Tetragonal Sr2LaO3F from first principles

This crystal was built from Sr2ScO3F (P4/nmm; itself a constructed crystal) by replacing Sc by La.

Method
The geometry is from HSE06 (VASP, 520 eV cutoff) under symmetry constraints. Values from r2SCAN (VASP) and the machine-learned potential SevenNet-0+D3(BJ) follow a separate relaxation.

Computing times, on virtual CPUs of a shared Intel Xeon server
Method | k-points | One run
HSE06 (VASP) | 3×3×1 | 5.3 min on 6 CPUs
r2SCAN (VASP) | 6×6×2 | 4.7 min on 6 CPUs
CAM-B3LYP (VASP) | 4×4×1 | 4.3 min on 16 CPUs
SevenNet-0+D3(BJ) | n/a | under 1 s on 1 CPU
One run is the wall time to compute the 14-atom cell from scratch, at fixed geometry with those k-points, plus any analysis of its bands, orbitals and charges, which differs between methods. Semilocal runs correct the energies, forces and stresses of HSE06 (VASP) for a coarse k-mesh, and a single run's time leaves them out.

A machine-learned potential finds that this structure, once disturbed, distorts and gains at least 102 meV per atom. The HSE06 k-mesh is coarse, which can put its gap about 0.1 eV off.

Structure
The crystal is tetragonal (P4/nmm). Its primitive cell in POSCAR format:
Sr2LaO3F
1.0
4.5057 0 0
0 4.5057 0
0 0 13.3482
O F La Sr
6 2 2 4
Direct
0.5 0 0.9293
0 0.5 0.0707
0 0 0.2794
0.5 0.5 0.7206
0.5 0.5 0.2794
0 0 0.7206
0.5 0 0.556
0 0.5 0.444
0.5 0 0.7534
0 0.5 0.2466
0.5 0 0.0977
0 0.5 0.9023
0.5 0 0.38
0 0.5 0.62

Stability
At 0 K, SevenNet-0+D3(BJ) finds it unstable, with imaginary vibration at the zone centre (down to 160i cm⁻¹).

Properties
Property | Method and value
Band gap (eV) | HSE06 gives 3.18, r2SCAN gives 2.33
Formation energy (eV/atom) | HSE06 gives −3.102, r2SCAN gives −3.275, SevenNet-0+D3(BJ) gives −3.109
Volume per atom (Å³) | HSE06 gives 19.36, r2SCAN gives 19.27, SevenNet-0+D3(BJ) gives 19.25
Harmonic-mean electron mass (m_e) | r2SCAN gives 0.489

In HSE06 the gap is direct; the valence edge is mainly O p; the conduction edge is mainly Sr s and O s. CAM-B3LYP typically makes a semiconductor's gap 2.5 eV too wide. The hybrid CAM-B3LYP in the program VASP disagrees on the band gap, giving 6.15 eV.